Relaxed structures: Fm-3m Rh(100) on R-3m RbLaO2(10-14)

4 cells of Rh(100) on 1 of RbLaO2(10-14), with [001] along [1-210]; the film is strained by +2.6% and −1.9% in the plane and +0.0% along its normal. The learned potential PET-MAD placed the film on the substrate, for up to three pairs of terminations. DFT then relaxed up to 6 Å on each side of the interface, with the rest of the substrate held and the rest of the film rigid, and the same atoms of each slab alone.

The interface (La7O14Rb7Rh28), relaxed in r2SCAN+rVV10:
56
Lattice="3.7224 0 0 0 7.7844 0 0 0 44.8" pbc="T T F"
Rb 0.004 4.903 7.21
O 1.86 7.276 7.412
La 3.721 0.943 7.528
O 1.861 2.611 7.71
O 0.003 1.218 9.852
La 1.858 2.841 10.079
Rb 1.865 6.656 10.147
O 0 4.396 10.357
O 1.861 2.97 12.57
Rb 0 0.664 12.808
La 0 4.557 12.808
O 1.861 6.144 13.046
O 0 4.75 15.257
Rb 1.861 2.445 15.495
La 1.861 6.337 15.495
O 0 0.139 15.733
O 1.861 6.53 17.945
La 0 0.332 18.183
Rb 0 4.224 18.183
O 1.861 1.919 18.421
O 3.72 0.513 20.62
La 1.858 2.11 20.873
Rb 1.859 5.989 20.942
O 3.718 3.731 21.225
O 1.854 2.203 23.216
Rb 3.72 7.682 23.54
La 3.716 3.694 23.67
O 1.85 5.279 24.086
Rh 1.839 5.362 26.159
Rh 1.834 1.461 26.408
Rh 3.696 3.366 26.502
Rh 3.695 7.303 26.487
Rh 3.697 5.343 28.197
Rh 1.835 7.274 28.249
Rh 3.696 1.437 28.264
Rh 1.834 3.416 28.261
Rh 1.835 1.447 30.14
Rh 3.696 3.403 30.143
Rh 1.835 5.342 30.106
Rh 3.696 7.272 30.142
Rh 3.696 1.45 32.017
Rh 1.835 3.396 32.017
Rh 3.696 5.342 32.017
Rh 1.835 7.288 32.017
Rh 1.833 1.45 33.909
Rh 3.695 3.397 33.909
Rh 1.833 5.343 33.909
Rh 3.695 7.289 33.909
Rh 3.694 1.448 35.8
Rh 1.833 3.394 35.8
Rh 3.694 5.34 35.8
Rh 1.833 7.286 35.8
Rh 1.835 1.449 37.602
Rh 3.696 3.395 37.602
Rh 1.835 5.341 37.602
Rh 3.696 7.287 37.602

The strained slab of Fm-3m Rh(100) alone (Rh28), relaxed in r2SCAN+rVV10:
28
Lattice="3.7224 0 0 0 7.7844 0 0 0 25.6" pbc="T T F"
Rh 1.827 1.421 7.204
Rh 3.688 3.367 7.204
Rh 1.827 5.313 7.204
Rh 3.688 7.259 7.204
Rh 3.687 1.42 9.019
Rh 1.826 3.366 9.019
Rh 3.687 5.312 9.019
Rh 1.826 7.258 9.019
Rh 1.826 1.42 10.914
Rh 3.688 3.366 10.914
Rh 1.826 5.312 10.914
Rh 3.688 7.259 10.914
Rh 3.688 1.42 12.8
Rh 1.827 3.366 12.8
Rh 3.688 5.313 12.8
Rh 1.827 7.259 12.8
Rh 1.825 1.421 14.691
Rh 3.687 3.368 14.691
Rh 1.825 5.314 14.691
Rh 3.687 7.26 14.691
Rh 3.686 1.419 16.582
Rh 1.825 3.365 16.582
Rh 3.686 5.311 16.582
Rh 1.825 7.257 16.582
Rh 1.827 1.42 18.384
Rh 3.688 3.366 18.384
Rh 1.827 5.312 18.384
Rh 3.688 7.258 18.384
